Relaxed structures: Fm-3m Al(100) on I41md TaAs(103)

10 cells of Al(100) on 3 of TaAs(103), with [010] along [3-1-1]; the film is strained by +2.0% and −0.5% in the plane and −0.7% along its normal. The learned potential PET-MAD placed the film on the substrate, for up to three pairs of terminations. DFT then relaxed up to 6 Å on each side of the interface, with the rest of the substrate held and the rest of the film rigid, and the same atoms of each slab alone.

The interface (Al60As30Ta30), relaxed in r2SCAN+rVV10:
120
Lattice="1.7187 7.7868 0 -10.3123 0 0 0 0 38.4" pbc="T T F"
As -6.875 0.533 7.638
As -3.438 0.533 7.638
As 0 0.533 7.638
Ta -8.593 2.398 8.04
Ta -5.156 2.398 8.04
Ta -1.719 2.398 8.04
Ta -8.596 5.934 8.334
Ta -5.158 5.934 8.334
Ta -1.721 5.934 8.334
As -6.875 4.126 8.715
As -3.438 4.126 8.715
As 0 4.126 8.715
Ta -8.593 0.267 9.828
Ta -5.156 0.267 9.828
Ta -1.718 0.267 9.828
Ta -8.595 3.514 10.674
Ta -5.157 3.514 10.674
Ta -1.72 3.514 10.674
As -8.595 6.179 10.779
As -5.157 6.179 10.779
As -1.72 6.179 10.779
As -6.875 1.625 11.343
As -3.437 1.625 11.343
As 0 1.625 11.343
Ta -6.875 5.689 12.643
Ta -3.437 5.689 12.643
Ta 0 5.689 12.643
Ta -8.594 1.227 13.287
Ta -5.156 1.227 13.287
Ta -1.719 1.227 13.287
As -8.594 3.83 13.293
As -5.156 3.83 13.293
As -1.719 3.83 13.293
As -8.594 7.154 13.937
As -5.156 7.154 13.937
As -1.719 7.154 13.937
Ta -6.88 3.412 15.212
Ta -3.426 3.413 15.216
Ta -0.005 3.417 15.217
As -8.603 1.542 15.837
As -5.151 1.544 15.835
As -1.717 1.539 15.847
Ta -6.884 6.722 15.881
Ta -3.426 6.723 15.882
Ta -0.004 6.721 15.88
As -8.616 4.873 16.545
As -5.152 4.883 16.495
As -1.709 4.864 16.575
Ta -6.88 1.081 17.698
Ta -3.442 1.079 17.737
Ta 0.011 1.089 17.731
Ta -6.867 4.425 18.368
Ta -3.484 4.456 18.456
As -6.844 7.049 18.517
As -3.45 7.069 18.494
As 0.007 7.1 18.487
Ta 0.009 4.455 18.566
As -8.578 2.54 19.019
As -5.164 2.555 18.981
As -1.752 2.58 19.008
Al -5.725 5.725 20.61
Al -1.851 5.019 20.738
Al -9.169 0.372 20.802
Al -2.747 1.056 20.838
Al -8.158 4.385 20.843
Al -6.704 1.94 20.884
Al 0.505 6.459 20.856
Al -0.201 2.781 20.996
Al -3.395 7.361 20.975
Al -4.126 3.563 21.058
Al -5.435 7.728 22.748
Al -0.758 0.755 22.846
Al -7.746 6.223 22.817
Al -1.397 6.926 22.843
Al -4.659 1.525 22.896
Al -8.603 2.34 22.89
Al -2.217 3.124 22.886
Al -6.19 3.893 22.859
Al -3.799 5.465 22.946
Al 0.166 4.667 22.971
Al -9.053 0.372 24.88
Al -2.703 1.13 24.895
Al -6.655 1.9 24.879
Al -0.284 2.687 24.913
Al -4.234 3.484 24.906
Al -8.171 4.285 24.913
Al -1.826 5.045 24.925
Al -5.79 5.819 24.896
Al 0.581 6.605 24.914
Al -3.384 7.387 24.901
Al -0.719 0.756 26.939
Al -4.672 1.534 26.939
Al -8.625 2.313 26.939
Al -2.266 3.092 26.939
Al -6.219 3.87 26.939
Al 0.14 4.649 26.939
Al -3.813 5.428 26.939
Al -7.766 6.206 26.939
Al -1.407 6.985 26.939
Al -5.359 7.764 26.939
Al -9.055 0.365 28.939
Al -2.696 1.144 28.939
Al -6.649 1.923 28.939
Al -0.289 2.701 28.939
Al -4.242 3.48 28.939
Al -8.195 4.259 28.939
Al -1.836 5.038 28.939
Al -5.789 5.816 28.939
Al 0.57 6.595 28.939
Al -3.383 7.374 28.939
Al -0.719 0.754 30.957
Al -4.672 1.533 30.957
Al -8.625 2.312 30.957
Al -2.265 3.09 30.957
Al -6.218 3.869 30.957
Al 0.141 4.648 30.957
Al -3.812 5.426 30.957
Al -7.765 6.205 30.957
Al -1.406 6.984 30.957
Al -5.359 7.762 30.957

The strained slab of Fm-3m Al(100) alone (Al60), relaxed in r2SCAN+rVV10:
60
Lattice="1.7187 7.7868 0 -10.3123 0 0 0 0 24" pbc="T T F"
Al -9.057 0.369 7.009
Al -2.698 1.148 7.009
Al -6.651 1.926 7.009
Al -0.291 2.705 7.009
Al -4.244 3.484 7.009
Al -8.197 4.262 7.009
Al -1.838 5.041 7.009
Al -5.791 5.82 7.009
Al 0.568 6.598 7.009
Al -3.385 7.377 7.009
Al -0.721 0.759 8.994
Al -4.674 1.537 8.994
Al -8.627 2.316 8.994
Al -2.268 3.095 8.994
Al -6.221 3.873 8.994
Al 0.138 4.652 8.994
Al -3.815 5.431 8.994
Al -7.768 6.209 8.994
Al -1.408 6.988 8.994
Al -5.361 7.767 8.994
Al -9.057 0.37 10.998
Al -2.698 1.148 10.998
Al -6.651 1.927 10.998
Al -0.291 2.706 10.998
Al -4.244 3.484 10.998
Al -8.197 4.263 10.998
Al -1.838 5.042 10.998
Al -5.791 5.82 10.998
Al 0.568 6.599 10.998
Al -3.385 7.378 10.998
Al -0.721 0.759 13.005
Al -4.674 1.538 13.005
Al -8.627 2.317 13.005
Al -2.268 3.095 13.005
Al -6.221 3.874 13.005
Al 0.138 4.652 13.005
Al -3.815 5.431 13.005
Al -7.768 6.21 13.005
Al -1.409 6.989 13.005
Al -5.362 7.767 13.005
Al -9.057 0.369 15.005
Al -2.698 1.148 15.005
Al -6.651 1.926 15.005
Al -0.292 2.705 15.005
Al -4.245 3.484 15.005
Al -8.198 4.262 15.005
Al -1.838 5.041 15.005
Al -5.791 5.82 15.005
Al 0.568 6.598 15.005
Al -3.385 7.377 15.005
Al -0.721 0.758 17.023
Al -4.674 1.536 17.023
Al -8.627 2.315 17.023
Al -2.268 3.094 17.023
Al -6.221 3.872 17.023
Al 0.138 4.651 17.023
Al -3.815 5.43 17.023
Al -7.768 6.208 17.023
Al -1.408 6.987 17.023
Al -5.361 7.766 17.023
